Relaxed structures from a DFT study of interstitial H in amorphous In-Ga oxide (In:Ga = 3:1)

They can include metastable forms and reference structures, such as a clean host or a free molecule. Learned potentials proposed many of the starting structures, and made any amorphous part.

A periodic cell (Ga18HIn54O108, charge +1), relaxed in HSE06:
181
Lattice="13.2593 0 0 0 13.2593 0 0 0 13.2593" pbc="T T T"
In 4.993 10.368 0.037
O 9.737 12.439 0.09
O 1.499 7.884 0.209
In 4.441 1.305 0.313
O 1.998 2.346 0.332
Ga 5.423 4.572 0.389
In 8.472 10.635 0.471
O 0.208 13.177 0.541
In 3.412 7.087 0.572
O 0.242 4.824 0.798
O 11.442 6.843 0.822
In 11.541 11.445 0.809
Ga 1.929 4.064 0.926
O 5.338 6.316 0.873
O 7.228 4.141 0.962
Ga 1.652 12.03 1.022
O 10.294 9.733 1.087
O 10.146 4.501 1.221
O 8.743 6.748 1.24
H 0.449 9.603 1.155
In 6.836 7.605 1.292
O 3.164 13.204 1.252
O 4.782 3.12 1.384
O 6.03 0.56 1.521
O 11.686 2.051 1.529
O 0.207 10.485 1.49
O 8.697 1.151 1.871
O 4.684 10.581 2.033
In 6.96 2.347 2.131
Ga 8.466 5.041 2.12
In 12.053 5.198 2.302
In 10.378 8.042 2.304
O 7.845 11.307 2.323
In 12.871 0.618 2.461
O 2.576 4.629 2.563
O 3.206 7.458 2.626
O 11.294 12.426 2.688
In 5.902 12.1 2.782
In 10.198 2.499 2.868
O 1.296 12.422 2.9
Ga 2.851 0.257 3.033
O 6.23 8.424 3.029
O 0.243 6.466 3.244
In 9.014 12.76 3.155
O 8.46 3.541 3.254
Ga 2.035 6.216 3.364
In 4.054 3.356 3.484
In 4.196 9.067 3.504
O 2.552 1.929 3.613
O 10.762 6.388 3.606
O 11.661 3.754 3.743
O 11.669 9.155 3.66
In 0.134 10.456 3.708
O 7.688 5.925 3.766
O 6.052 2.485 3.963
O 4.299 12.947 3.988
O 8.848 8.314 4.209
O 1.977 9.6 4.196
O 9.939 1.068 4.44
O 12.64 1.117 4.446
O 5.057 4.94 4.381
O 7.056 12.847 4.406
Ga 7.011 7.62 4.507
In 6.961 4.186 4.934
In 10.143 9.755 4.918
In 12.438 6.966 4.954
O 9.655 11.77 4.965
Ga 11.347 13.014 4.971
Ga 12.599 2.914 5.059
O 4.631 10.343 5.078
O 2.422 6.162 5.162
In 9.345 6.202 5.231
O 12.613 11.642 5.2
O 1.091 3.29 5.342
O 5.201 7.713 5.282
In 5.825 1.03 5.48
Ga 4.249 6.154 5.459
In 3.444 11.919 5.631
Ga 2.332 1.969 5.66
O 4.158 2.326 5.747
O 2.018 0.189 5.903
Ga 1.682 9.097 5.948
O 8.83 4.139 5.956
O 13.183 8.608 5.96
In 9.462 2.11 6.177
In 7.824 11.983 6.182
O 12.938 5.382 6.267
O 7.557 6.829 6.287
O 10.836 6.984 6.422
O 11.449 2.901 6.517
O 7.684 0.818 6.708
O 1.918 10.87 6.739
O 5.052 12.754 6.747
In 1.595 4.812 6.766
In 5.17 9.346 6.807
O 7.226 10.062 6.771
O 11.369 0.063 6.856
O 6.431 3.366 6.878
O 10.34 9.845 6.934
In 0.429 12.536 6.86
O 4.004 5.366 7.118
O 3.017 8.469 7.059
O 2.372 2.901 7.54
In 4.489 3.374 7.609
In 11.441 4.959 7.599
In 11.796 8.524 7.752
Ga 7.116 6.954 8.078
In 10.914 11.643 8.085
O 8.795 11.937 8.181
O 9.538 2.028 8.288
In 7.931 3.779 8.261
O 5.489 7.882 8.322
In 11.71 1.654 8.374
In 8.586 9.755 8.396
O 12.953 11.307 8.373
O 0.37 0.747 8.529
O 9.581 4.947 8.521
In 3.437 6.918 8.466
O 4.398 10.543 8.486
Ga 4.646 12.404 8.482
O 1.658 5.821 8.604
O 0.427 8.689 8.605
In 2.101 9.975 8.66
In 8.087 0.659 8.907
O 12.221 3.574 9.014
O 6.815 5.417 9.063
O 11.673 6.685 9.079
O 8.478 7.748 9.116
O 3.058 12.967 9.156
In 2.183 1.646 9.262
O 10.655 9.77 9.37
O 4.289 2.523 9.504
O 6.004 13.224 9.507
In 0.381 7.031 9.745
O 7.209 2.496 9.832
O 11.234 13.073 9.776
O 2.955 8.475 9.997
O 7.042 9.959 9.958
O 4.111 5.793 10.097
In 9.844 6.174 10.099
In 5.005 9.064 10.202
In 13.219 12.308 10.202
O 1.581 10.834 10.499
Ga 5.515 1.613 10.564
Ga 5.863 5.799 10.611
O 1.62 3.053 10.685
In 12.934 3.921 10.857
In 6.724 11.761 10.903
O 8.33 13.113 10.869
In 2.763 4.662 11.025
O 6.21 7.515 11.091
O 1.276 0.288 11.245
In 3.013 12.289 11.236
O 0.843 5.659 11.267
In 8 8.524 11.298
In 11.198 9.27 11.33
O 4.763 10.957 11.27
In 10.126 12.2 11.299
O 13.017 8.257 11.485
O 4.172 0.706 11.644
O 8.711 5.297 11.723
O 9.912 7.571 11.715
O 9.233 10.251 11.69
In 7.726 3.445 11.817
O 5.816 4.435 11.835
In 1.959 9.239 11.919
O 11.958 11.22 11.923
O 12.513 2.22 11.985
O 11.364 4.928 11.974
O 6.405 1.779 12.302
O 9.2 2.167 12.457
Ga 0.759 1.39 12.633
O 3.985 8.678 12.609
In 13.191 6.63 12.939
Ga 10.019 5.982 13.019
O 2.515 11.056 13.005
O 6.822 11.871 12.962
In 7.983 0.511 13.136
In 10.948 2.999 13.075
O 3.154 5.042 13.073
O 7.025 9.143 13.211

A periodic cell (Ga18HIn54O108, charge +1), relaxed in r2SCAN:
181
Lattice="13.2593 0 0 0 13.2593 0 0 0 13.2593" pbc="T T T"
In 4.917 10.45 0.057
O 9.77 12.433 0.141
O 1.605 7.741 0.171
In 4.371 1.287 0.33
O 2.079 2.297 0.31
In 3.501 6.978 0.282
Ga 5.399 4.525 0.366
In 8.468 10.64 0.494
O 0.218 13.233 0.543
O 0.288 4.771 0.806
O 11.463 6.819 0.838
Ga 1.98 4.022 0.877
O 7.234 4.147 0.924
O 5.316 6.267 0.942
In 11.593 11.437 0.868
O 10.287 9.735 1.111
Ga 1.542 11.93 1.056
O 10.139 4.49 1.205
O 8.745 6.749 1.222
O 3.144 13.109 1.235
In 6.827 7.603 1.252
O 4.806 3.09 1.417
O 5.996 0.544 1.527
O 11.724 2.098 1.546
O 0.168 10.608 1.487
O 8.683 1.161 1.855
In 6.934 2.346 2.109
Ga 8.458 5.045 2.108
O 4.645 10.582 2.071
H 2.251 8.11 2.233
In 12.043 5.161 2.292
In 10.384 8.034 2.298
O 7.814 11.286 2.357
In 12.915 0.655 2.481
O 2.66 4.624 2.504
O 3.007 7.545 2.49
In 5.881 12.114 2.823
O 11.249 12.512 2.783
In 10.185 2.492 2.859
Ga 2.851 0.249 3.003
O 6.188 8.392 3.006
O 1.295 12.462 2.972
O 8.448 3.553 3.249
O 0.237 6.457 3.216
In 8.986 12.767 3.165
Ga 1.981 6.065 3.375
In 4.074 3.317 3.521
O 2.506 1.931 3.567
O 10.742 6.362 3.597
In 4.234 9.113 3.57
In 0.149 10.469 3.596
O 7.683 5.936 3.747
O 11.693 9.072 3.697
O 11.634 3.759 3.772
O 6.07 2.486 3.97
O 4.294 12.994 4.003
O 2.023 9.535 4.143
O 8.829 8.313 4.225
O 9.926 1.077 4.431
O 5.067 4.967 4.357
O 7.053 12.885 4.43
O 12.671 1.119 4.49
Ga 7.009 7.627 4.494
In 6.972 4.196 4.923
In 12.411 7.029 4.925
In 10.158 9.755 4.924
Ga 11.343 12.98 4.894
O 9.626 11.758 4.98
Ga 12.596 2.917 5.069
O 2.448 6.166 5.128
O 4.7 10.415 5.116
In 9.341 6.198 5.238
O 12.592 11.582 5.169
O 1.098 3.334 5.306
O 5.168 7.749 5.256
In 5.872 1.103 5.549
Ga 4.272 6.156 5.471
Ga 2.303 1.975 5.624
O 4.12 2.379 5.697
In 3.463 11.974 5.656
O 2.017 0.213 5.947
Ga 1.696 9.105 5.921
O 8.814 4.122 5.99
O 13.205 8.617 5.986
In 9.495 2.071 6.193
O 12.955 5.431 6.24
In 7.8 11.964 6.196
O 7.505 6.786 6.274
O 10.825 7 6.435
O 11.458 2.925 6.533
O 7.725 0.804 6.741
O 1.923 10.873 6.701
O 11.328 0.074 6.808
In 1.59 4.816 6.772
O 7.231 10.022 6.781
In 0.39 12.515 6.809
O 5.083 12.805 6.777
O 6.409 3.262 6.857
In 5.17 9.36 6.852
O 10.328 9.84 6.949
O 3.036 8.469 7.037
O 4.017 5.375 7.124
O 2.362 2.887 7.547
In 4.473 3.374 7.619
In 11.457 4.99 7.585
In 11.825 8.553 7.785
Ga 7.112 6.945 8.078
In 10.88 11.661 8.062
In 7.948 3.764 8.232
O 8.757 11.92 8.223
O 9.544 2.05 8.323
O 12.92 11.271 8.335
In 11.707 1.661 8.386
O 5.493 7.879 8.36
In 8.59 9.732 8.422
O 0.341 0.709 8.503
O 9.588 4.965 8.514
In 3.452 6.936 8.481
O 4.383 10.56 8.499
Ga 4.661 12.412 8.505
O 1.706 5.763 8.634
O 0.465 8.68 8.629
In 2.122 9.993 8.651
In 8.089 0.665 8.939
O 12.265 3.592 8.993
O 6.778 5.379 9.011
O 11.723 6.685 9.095
O 8.479 7.717 9.128
O 3.056 12.97 9.144
In 2.13 1.603 9.248
O 10.664 9.747 9.388
O 5.995 0.002 9.532
O 4.252 2.677 9.607
O 7.194 2.505 9.836
In 0.449 7.02 9.774
O 11.208 13.091 9.754
O 2.925 8.471 9.997
O 7.012 9.926 9.979
In 9.889 6.176 10.106
O 4.124 5.887 10.175
In 13.19 12.276 10.186
In 4.976 9.016 10.325
O 1.562 10.841 10.493
Ga 5.504 1.658 10.595
Ga 5.902 5.772 10.596
O 1.596 2.978 10.706
In 12.961 3.942 10.849
In 2.88 4.498 10.893
In 6.727 11.751 10.907
O 8.327 13.12 10.909
O 1.26 0.282 11.212
O 6.251 7.459 11.159
In 2.994 12.294 11.244
O 0.934 5.628 11.278
In 8.02 8.521 11.317
O 4.751 11 11.266
In 10.145 12.227 11.334
In 11.218 9.287 11.365
O 13.06 8.268 11.524
O 4.142 0.741 11.629
O 8.729 5.302 11.72
O 9.943 7.577 11.739
O 9.233 10.268 11.701
In 7.749 3.442 11.832
O 5.825 4.407 11.812
O 11.983 11.244 11.893
O 12.528 2.225 11.972
O 11.408 4.976 11.976
In 1.854 9.257 11.96
O 6.4 1.79 12.329
O 9.232 2.142 12.429
O 4.035 8.705 12.511
Ga 0.78 1.383 12.615
In 13.203 6.579 12.933
O 3.266 4.898 12.993
Ga 10.026 5.992 13.023
O 2.526 11.024 13.016
O 6.807 11.874 12.981
In 7.974 0.504 13.14
In 10.969 2.994 13.07
O 7.012 9.161 13.206

A periodic cell (Ga18HIn54O108, charge +1), relaxed in HSE06:
181
Lattice="13.2593 0 0 0 13.2593 0 0 0 13.2593" pbc="T T T"
In 4.911 10.429 0.057
O 9.777 12.423 0.122
O 1.595 7.744 0.152
In 4.366 1.3 0.331
O 2.086 2.331 0.283
In 3.489 6.998 0.321
Ga 5.441 4.543 0.372
In 8.459 10.649 0.494
O 0.226 13.253 0.543
O 0.301 4.806 0.839
O 11.458 6.829 0.833
Ga 1.985 4.043 0.879
O 5.321 6.289 0.924
In 11.564 11.397 0.865
O 7.239 4.145 0.951
O 10.249 9.736 1.15
Ga 1.534 11.95 1.053
O 10.146 4.503 1.214
O 8.739 6.746 1.227
O 3.133 13.137 1.235
In 6.838 7.606 1.263
O 4.805 3.111 1.393
O 5.969 0.572 1.534
O 0.148 10.638 1.495
O 11.688 2.077 1.55
O 8.671 1.147 1.856
In 6.944 2.343 2.108
Ga 8.472 5.04 2.112
O 4.681 10.571 2.066
In 12.038 5.17 2.297
In 10.394 8.028 2.302
H 2.241 8.124 2.309
O 7.804 11.315 2.342
In 12.871 0.623 2.462
O 2.675 4.629 2.505
O 2.997 7.55 2.52
In 5.88 12.138 2.798
O 11.225 12.495 2.769
In 10.185 2.483 2.877
Ga 2.845 0.257 3.004
O 6.186 8.366 3.014
O 1.288 12.483 2.957
O 8.456 3.541 3.244
In 8.988 12.761 3.164
O 0.238 6.433 3.252
Ga 1.98 6.045 3.394
In 4.101 3.326 3.504
O 2.562 1.942 3.589
O 10.751 6.373 3.604
In 4.253 9.116 3.572
In 0.14 10.472 3.589
O 11.682 9.087 3.697
O 11.645 3.753 3.757
O 7.695 5.923 3.761
O 6.078 2.479 3.968
O 4.279 12.959 3.993
O 1.993 9.535 4.14
O 8.824 8.31 4.24
O 9.914 1.069 4.445
O 5.079 4.95 4.378
O 7.042 12.863 4.432
O 12.64 1.115 4.455
Ga 7.009 7.609 4.504
In 6.984 4.181 4.924
In 12.415 7 4.947
In 10.153 9.745 4.923
Ga 11.344 12.973 4.9
O 9.627 11.747 4.971
Ga 12.595 2.9 5.056
O 2.459 6.121 5.141
O 4.643 10.39 5.136
In 9.339 6.203 5.237
O 12.612 11.593 5.156
O 1.09 3.312 5.322
O 5.166 7.739 5.261
In 5.861 1.069 5.529
Ga 4.28 6.142 5.484
Ga 2.327 1.98 5.629
O 4.152 2.351 5.726
In 3.449 11.977 5.66
O 2.008 0.216 5.937
Ga 1.685 9.119 5.921
O 8.83 4.126 5.968
O 13.206 8.583 5.997
In 9.483 2.089 6.186
In 7.822 11.973 6.189
O 12.951 5.418 6.275
O 7.512 6.796 6.277
O 10.825 6.981 6.43
O 11.459 2.907 6.522
O 7.705 0.806 6.733
O 1.921 10.874 6.715
O 11.371 0.043 6.812
In 1.585 4.805 6.784
O 7.216 10.058 6.797
In 0.393 12.521 6.813
O 5.051 12.802 6.777
O 6.428 3.318 6.864
In 5.16 9.367 6.855
O 10.34 9.836 6.941
O 3.013 8.473 7.046
O 4.031 5.378 7.14
O 2.377 2.907 7.537
In 4.49 3.374 7.612
In 11.449 4.963 7.595
In 11.811 8.532 7.766
Ga 7.101 6.957 8.072
In 10.907 11.645 8.072
In 7.941 3.771 8.24
O 8.791 11.928 8.195
O 9.555 2.022 8.296
O 5.485 7.888 8.346
O 12.945 11.295 8.349
In 11.716 1.643 8.366
In 8.585 9.756 8.415
O 0.358 0.729 8.504
O 9.585 4.951 8.511
In 3.442 6.941 8.476
O 4.386 10.557 8.51
Ga 4.658 12.411 8.508
O 1.69 5.796 8.626
O 0.428 8.691 8.646
In 2.1 9.978 8.656
In 8.103 0.656 8.926
O 12.226 3.571 9.005
O 6.811 5.406 9.037
O 11.69 6.683 9.089
O 8.467 7.744 9.108
In 2.16 1.618 9.233
O 3.067 12.976 9.166
O 10.652 9.754 9.376
O 4.287 2.582 9.54
O 6.013 13.236 9.529
O 7.222 2.498 9.821
In 0.405 7.022 9.761
O 11.228 13.069 9.764
O 2.941 8.476 9.993
O 7.027 9.952 9.985
O 4.122 5.844 10.135
In 9.831 6.21 10.066
In 13.209 12.288 10.19
In 4.979 9.048 10.29
O 1.575 10.837 10.498
Ga 5.515 1.626 10.583
Ga 5.889 5.791 10.596
O 1.604 3.017 10.653
In 12.937 3.919 10.845
In 2.794 4.59 10.916
In 6.73 11.763 10.921
O 8.352 13.104 10.884
O 6.238 7.492 11.124
O 1.268 0.283 11.221
In 2.999 12.296 11.25
O 0.877 5.63 11.26
In 8.007 8.542 11.322
In 11.217 9.272 11.333
O 4.762 10.994 11.286
In 10.153 12.199 11.325
O 13.045 8.256 11.519
O 4.172 0.716 11.649
O 8.764 5.276 11.699
O 9.925 7.572 11.713
O 9.244 10.251 11.715
In 7.759 3.434 11.797
O 5.863 4.44 11.826
O 11.973 11.215 11.896
O 12.544 2.237 11.998
O 11.435 4.944 12.029
In 1.864 9.261 11.964
O 6.428 1.788 12.301
O 9.236 2.16 12.441
O 4.015 8.706 12.534
Ga 0.79 1.385 12.622
In 13.197 6.581 12.937
O 3.227 4.952 12.987
Ga 10.039 5.978 13.008
O 2.515 11.035 13.019
O 6.833 11.897 12.978
In 8.007 0.514 13.12
In 10.971 2.995 13.084
O 7.012 9.16 13.217

A periodic cell (Ga18HIn54O108, charge +1), relaxed in r2SCAN:
181
Lattice="13.2593 0 0 0 13.2593 0 0 0 13.2593" pbc="T T T"
In 4.88 10.452 0.052
O 9.762 12.433 0.136
O 1.544 7.708 0.19
In 4.364 1.295 0.33
O 2.075 2.333 0.299
Ga 5.37 4.549 0.361
O 0.222 0.008 0.537
In 3.48 7.066 0.473
In 8.454 10.638 0.49
Ga 1.973 4.037 0.932
O 7.218 4.136 0.903
O 0.277 4.79 0.853
O 5.375 6.3 0.864
O 11.469 6.826 0.871
In 11.571 11.436 0.868
Ga 1.53 11.948 1.042
O 10.269 9.738 1.14
O 10.116 4.492 1.181
O 8.746 6.75 1.232
O 3.129 13.123 1.232
In 6.831 7.638 1.301
O 4.792 3.105 1.422
O 5.979 0.543 1.529
O 11.707 2.118 1.528
O 0.151 10.63 1.471
O 8.667 1.159 1.85
In 6.914 2.344 2.102
Ga 8.424 5.039 2.084
O 4.648 10.584 2.062
In 11.985 5.122 2.247
In 10.34 8.035 2.327
O 7.811 11.291 2.349
In 12.906 0.675 2.466
H 0.347 7.452 2.549
O 2.586 4.605 2.582
O 3.299 7.476 2.556
In 10.166 2.479 2.848
In 5.876 12.1 2.817
O 11.244 12.526 2.777
Ga 2.853 0.242 3.006
O 1.286 12.466 2.966
O 0.377 6.673 3.129
O 6.273 8.475 3.054
O 8.437 3.557 3.231
In 8.977 12.765 3.162
Ga 2.223 6.228 3.334
In 4.06 3.313 3.533
In 4.207 9.082 3.532
O 2.506 1.919 3.572
O 10.833 6.356 3.613
In 0.178 10.519 3.582
O 11.638 3.753 3.747
O 11.754 9.043 3.692
O 7.702 5.945 3.755
O 6.066 2.481 3.972
O 4.293 12.984 4.006
O 8.915 8.301 4.21
O 1.975 9.539 4.169
O 9.911 1.079 4.425
O 5.062 4.962 4.357
O 7.048 12.872 4.425
O 12.654 1.13 4.474
Ga 7.041 7.646 4.52
In 6.965 4.191 4.921
In 10.225 9.777 4.919
Ga 11.339 12.993 4.888
In 12.386 7.065 4.964
O 9.626 11.758 4.974
Ga 12.591 2.929 5.067
O 2.442 6.19 5.137
O 4.66 10.379 5.094
In 9.356 6.171 5.239
O 12.569 11.578 5.171
O 1.097 3.308 5.304
O 5.207 7.732 5.281
In 5.855 1.08 5.535
Ga 4.282 6.163 5.475
Ga 2.303 1.96 5.64
In 3.451 11.949 5.649
O 4.123 2.362 5.707
O 2.007 0.194 5.933
Ga 1.68 9.114 5.939
O 8.816 4.119 5.971
O 12.925 5.38 6.121
O 13.195 8.596 6.053
In 9.483 2.065 6.193
In 7.791 11.954 6.188
O 7.55 6.817 6.281
O 11.445 2.928 6.523
O 10.814 6.982 6.465
O 7.71 0.8 6.735
In 1.583 4.818 6.724
O 1.909 10.876 6.727
O 11.314 0.086 6.801
In 5.157 9.344 6.836
O 7.221 10.013 6.771
In 0.384 12.511 6.818
O 5.078 12.775 6.769
O 6.41 3.283 6.861
O 10.326 9.844 6.949
O 3.024 8.472 7.044
O 4.006 5.361 7.112
O 2.355 2.887 7.54
In 4.47 3.371 7.625
In 11.464 5.002 7.566
In 11.812 8.576 7.827
Ga 7.107 6.947 8.078
In 10.861 11.677 8.059
In 7.945 3.762 8.24
O 8.743 11.917 8.214
O 9.538 2.043 8.32
O 12.891 11.28 8.337
In 11.705 1.663 8.377
O 5.483 7.866 8.353
In 8.575 9.73 8.416
O 0.341 0.716 8.501
O 9.597 4.951 8.508
O 1.637 5.82 8.536
In 3.43 6.918 8.466
O 4.383 10.543 8.502
Ga 4.652 12.397 8.501
O 0.441 8.727 8.679
In 2.133 9.986 8.67
In 8.077 0.661 8.935
O 12.275 3.6 8.965
O 6.793 5.383 9.021
O 11.722 6.682 9.093
O 8.475 7.717 9.133
O 3.044 12.95 9.139
In 2.143 1.604 9.246
O 10.641 9.751 9.395
O 5.989 13.243 9.528
O 4.25 2.614 9.581
O 7.186 2.497 9.836
In 0.454 7.034 9.767
O 11.2 13.097 9.755
O 2.917 8.439 9.999
O 7.008 9.919 9.976
O 4.103 5.8 10.105
In 9.871 6.187 10.085
In 13.183 12.269 10.189
In 4.959 9.007 10.318
O 1.552 10.825 10.511
Ga 5.498 1.633 10.59
Ga 5.868 5.766 10.584
O 1.615 2.977 10.718
In 12.974 3.94 10.816
In 6.718 11.74 10.907
O 8.319 13.111 10.902
In 2.892 4.496 11.012
O 6.225 7.455 11.135
O 1.253 0.283 11.206
O 0.952 5.616 11.249
In 2.982 12.285 11.242
In 7.998 8.514 11.323
O 4.741 10.988 11.259
In 10.135 12.221 11.328
In 11.206 9.284 11.367
O 13.033 8.251 11.521
O 4.134 0.727 11.634
O 8.754 5.276 11.711
O 9.931 7.569 11.743
O 9.228 10.258 11.707
In 7.723 3.443 11.834
O 5.784 4.394 11.801
O 11.972 11.242 11.893
O 12.527 2.239 11.952
O 11.456 5.004 12.002
In 1.841 9.233 11.996
O 6.388 1.782 12.325
O 9.217 2.142 12.416
O 3.994 8.705 12.534
Ga 0.787 1.406 12.597
In 13.171 6.54 12.886
In 10.955 2.992 13.04
Ga 10.02 6.003 13.018
O 2.515 11.03 13.018
O 6.799 11.877 12.977
In 7.964 0.5 13.132
O 3.259 4.948 13.078
O 7.008 9.154 13.2

A periodic cell (Ga18HIn54O108, charge +1), relaxed in HSE06:
181
Lattice="13.2593 0 0 0 13.2593 0 0 0 13.2593" pbc="T T T"
In 4.853 10.437 0.052
O 9.775 12.422 0.116
O 1.541 7.712 0.157
In 4.361 1.303 0.333
O 2.072 2.366 0.278
Ga 5.401 4.564 0.365
O 0.229 0.024 0.537
In 3.468 7.078 0.496
In 8.447 10.647 0.487
Ga 1.972 4.056 0.94
O 7.218 4.132 0.924
O 0.285 4.829 0.891
O 5.37 6.316 0.857
O 11.457 6.834 0.87
In 11.545 11.393 0.866
Ga 1.523 11.966 1.042
O 10.118 4.502 1.187
O 8.737 6.745 1.236
O 10.234 9.737 1.175
O 3.118 13.15 1.236
In 6.835 7.639 1.295
O 4.789 3.12 1.401
O 5.948 0.567 1.544
O 11.671 2.099 1.531
O 0.133 10.657 1.482
O 8.656 1.144 1.849
In 6.921 2.338 2.099
Ga 8.432 5.033 2.086
O 4.68 10.573 2.058
In 11.969 5.129 2.247
In 10.339 8.029 2.335
O 7.804 11.315 2.334
In 12.86 0.642 2.447
O 2.606 4.61 2.585
H 0.351 7.451 2.603
O 3.28 7.483 2.571
In 5.878 12.117 2.792
O 11.22 12.508 2.763
In 10.163 2.468 2.866
Ga 2.846 0.25 3.011
O 1.279 12.485 2.955
O 6.265 8.438 3.053
O 8.442 3.542 3.222
O 0.385 6.669 3.17
In 8.98 12.758 3.159
Ga 2.227 6.217 3.355
In 4.087 3.323 3.517
In 4.219 9.077 3.528
O 2.561 1.929 3.599
O 10.844 6.363 3.621
In 0.169 10.522 3.581
O 11.646 3.747 3.733
O 11.74 9.054 3.697
O 7.714 5.926 3.767
O 6.073 2.472 3.969
O 4.281 12.949 3.999
O 8.911 8.296 4.209
O 1.942 9.542 4.173
O 9.898 1.071 4.439
O 12.624 1.127 4.438
O 5.075 4.943 4.382
O 7.039 12.847 4.425
Ga 7.039 7.622 4.52
In 6.977 4.172 4.923
In 10.214 9.765 4.918
Ga 11.339 12.986 4.895
In 12.385 7.042 4.984
O 9.628 11.746 4.964
Ga 12.589 2.912 5.054
O 4.604 10.349 5.108
O 2.461 6.148 5.151
In 9.353 6.172 5.239
O 12.59 11.593 5.16
O 1.087 3.287 5.323
O 5.209 7.72 5.287
In 5.839 1.037 5.507
Ga 4.295 6.147 5.496
Ga 2.327 1.964 5.645
O 4.155 2.333 5.736
In 3.436 11.945 5.652
O 2.002 0.197 5.926
O 8.835 4.121 5.944
Ga 1.667 9.124 5.942
O 13.193 8.567 6.065
In 9.47 2.083 6.188
O 12.924 5.376 6.156
In 7.815 11.964 6.183
O 7.56 6.83 6.282
O 11.446 2.911 6.512
O 10.81 6.963 6.46
O 7.687 0.803 6.726
In 1.577 4.808 6.736
O 1.907 10.876 6.742
O 11.355 0.058 6.806
In 5.149 9.347 6.835
O 7.208 10.049 6.786
In 0.39 12.519 6.823
O 5.046 12.766 6.768
O 6.432 3.348 6.872
O 10.337 9.84 6.941
O 4.025 5.366 7.137
O 3.004 8.474 7.056
O 2.372 2.906 7.529
In 4.489 3.37 7.615
In 11.454 4.979 7.572
In 11.799 8.557 7.812
Ga 7.099 6.958 8.071
In 10.888 11.663 8.068
O 8.777 11.926 8.187
O 9.546 2.019 8.294
In 7.938 3.77 8.256
O 5.478 7.875 8.338
In 11.714 1.651 8.356
In 8.572 9.753 8.408
O 12.916 11.303 8.352
O 0.357 0.737 8.498
O 9.591 4.939 8.504
O 1.626 5.846 8.532
In 3.422 6.922 8.47
O 4.386 10.54 8.51
Ga 4.65 12.396 8.503
O 0.41 8.73 8.695
In 2.113 9.97 8.675
In 8.088 0.654 8.921
O 12.242 3.585 8.975
O 6.819 5.412 9.047
O 11.689 6.68 9.085
O 8.464 7.744 9.114
In 2.168 1.621 9.231
O 3.057 12.96 9.16
O 10.635 9.756 9.38
O 4.287 2.534 9.518
O 6.005 13.221 9.527
O 7.213 2.491 9.827
In 0.409 7.029 9.755
O 11.221 13.077 9.764
O 2.938 8.45 9.997
O 7.025 9.948 9.981
O 4.097 5.774 10.092
In 9.819 6.213 10.051
In 13.199 12.279 10.196
In 4.97 9.044 10.275
O 1.567 10.823 10.515
Ga 5.509 1.608 10.581
Ga 5.855 5.789 10.587
O 1.627 3.016 10.667
In 12.956 3.921 10.812
In 6.723 11.754 10.923
O 8.346 13.097 10.875
In 2.817 4.579 11.037
O 6.213 7.491 11.104
O 1.259 0.284 11.216
O 0.898 5.62 11.238
In 2.987 12.292 11.244
In 7.988 8.536 11.324
In 11.205 9.269 11.335
O 4.753 10.986 11.28
In 10.145 12.194 11.318
O 13.014 8.235 11.514
O 4.16 0.71 11.653
O 8.782 5.254 11.693
O 9.913 7.563 11.718
O 9.242 10.243 11.717
In 7.73 3.439 11.81
O 5.821 4.428 11.812
O 11.966 11.213 11.893
O 12.541 2.254 11.976
O 11.475 4.976 12.047
In 1.855 9.238 11.991
O 6.416 1.779 12.304
O 9.223 2.161 12.424
Ga 0.793 1.408 12.606
O 3.975 8.704 12.559
In 13.162 6.548 12.895
Ga 10.027 5.992 13.003
O 2.51 11.043 13.021
O 6.835 11.908 12.973
In 8.004 0.511 13.11
In 10.958 2.995 13.052
O 3.228 4.989 13.077
O 7.015 9.156 13.205
